Relaxed structures from a DFT study of gaseous AlCl2(hfac); name: dichloro(hexafluoroacetylacetonato)aluminium

They can include metastable forms and fragments. An ion may have rearranged or come apart. Learned potentials proposed many of the starting structures.

The neutral form of AlCl2(hfac) (1 Al, 5 C, 2 Cl, 6 F, 1 H and 2 O atoms, singlet), relaxed in ωB97X-D3(BJ):
17
pbc="F F F"
Al -1.193 1.427 1.478
Cl -0.182 2.952 2.473
Cl -3.237 1.138 1.761
F 0.62 2.211 -2.597
C -0.045 1.056 -2.486
F -1.26 1.205 -3.021
F 0.614 0.118 -3.179
C -0.174 0.675 -0.994
O -0.829 1.517 -0.311
C 0.411 -0.501 -0.516
C 0.295 -0.829 0.837
C 0.941 -2.124 1.379
F 1.588 -2.792 0.416
F -0.006 -2.921 1.885
F 1.813 -1.822 2.346
O -0.311 -0.155 1.722
H 0.954 -1.155 -1.193

The cation of AlCl2(hfac) (1 Al, 5 C, 2 Cl, 6 F, 1 H and 2 O atoms, charge +1, doublet), relaxed in ωB97X-D3(BJ):
17
pbc="F F F"
Al 0.154 2.059 1.472
Cl -1.616 3.079 1.552
Cl 2.015 2.293 2.287
F 1.059 1.862 -2.94
C 0.668 0.667 -2.557
F -0.442 0.304 -3.203
F 1.626 -0.236 -2.779
C 0.353 0.649 -1.035
O 0.45 1.691 -0.385
C -0.049 -0.626 -0.448
C -0.358 -0.735 0.975
C -0.776 -2.133 1.51
F -1.855 -2.518 0.824
F -1.036 -2.085 2.797
F 0.23 -2.976 1.263
O -0.303 0.219 1.752
H -0.119 -1.515 -1.085

The anion of AlCl2(hfac) (1 Al, 5 C, 2 Cl, 6 F, 1 H and 2 O atoms, charge -1, doublet), relaxed in ωB97X-D3(BJ):
17
pbc="F F F"
Al -1.595 1.044 1.27
Cl -1.965 3.149 1.274
Cl -2.922 0.05 2.62
F -1.443 0.301 -3.187
C -1.062 -0.706 -2.361
F -2.094 -1.586 -2.352
F -0.025 -1.332 -2.969
C -0.713 -0.216 -0.983
O -1.733 0.376 -0.364
C 0.567 -0.374 -0.45
C 0.916 0.078 0.822
C 2.305 -0.106 1.37
F 3.137 -0.711 0.489
F 2.32 -0.861 2.497
F 2.888 1.072 1.707
O 0.095 0.695 1.669
H 1.324 -0.872 -1.053

The neutral form of AlCl(hfac) (1 Al, 5 C, 1 Cl, 6 F, 1 H and 2 O atoms, doublet), relaxed in ωB97X-D3(BJ):
16
pbc="F F F"
Al 1.09 1.096 -1.789
Cl 2.042 2.039 -3.335
F -2.092 -1.987 -1.964
C -1.114 -2.16 -1.053
F -0.282 -3.101 -1.545
F -1.677 -2.656 0.064
C -0.381 -0.871 -0.78
O 0.196 -0.353 -1.897
C -0.305 -0.291 0.482
C 0.375 0.891 0.761
C 0.454 1.491 2.142
F 1.729 1.558 2.577
F -0.245 0.769 3.036
F -0.032 2.749 2.16
O 1.051 1.621 -0.166
H -0.809 -0.795 1.306

The cation of AlCl(hfac) (1 Al, 5 C, 1 Cl, 6 F, 1 H and 2 O atoms, charge +1, singlet), relaxed in ωB97X-D3(BJ):
16
pbc="F F F"
Al 1.124 1.125 -1.843
Cl 2.051 2.055 -3.362
F -2.07 -1.946 -1.954
C -1.12 -2.185 -1.053
F -0.251 -3.068 -1.539
F -1.668 -2.663 0.06
C -0.368 -0.863 -0.765
O 0.193 -0.353 -1.813
C -0.322 -0.31 0.514
C 0.37 0.877 0.747
C 0.448 1.509 2.159
F 1.725 1.532 2.538
F -0.264 0.799 3.029
F -0.027 2.75 2.098
O 1.005 1.554 -0.153
H -0.828 -0.812 1.338

The anion of AlCl(hfac) (1 Al, 5 C, 1 Cl, 6 F, 1 H and 2 O atoms, charge -1, triplet), relaxed in ωB97X-D3(BJ):
16
pbc="F F F"
Al 0.638 1.463 -1.987
Cl 2.643 1.314 -2.824
F -2.234 -2.033 -1.807
C -1.101 -2.126 -1.062
F -0.292 -2.985 -1.733
F -1.452 -2.748 0.09
C -0.454 -0.789 -0.829
O -0.094 -0.176 -1.954
C -0.279 -0.279 0.458
C 0.318 0.958 0.704
C 0.49 1.481 2.104
F 1.79 1.708 2.419
F 0.009 0.631 3.044
F -0.145 2.666 2.297
O 0.781 1.787 -0.227
H -0.62 -0.872 1.305
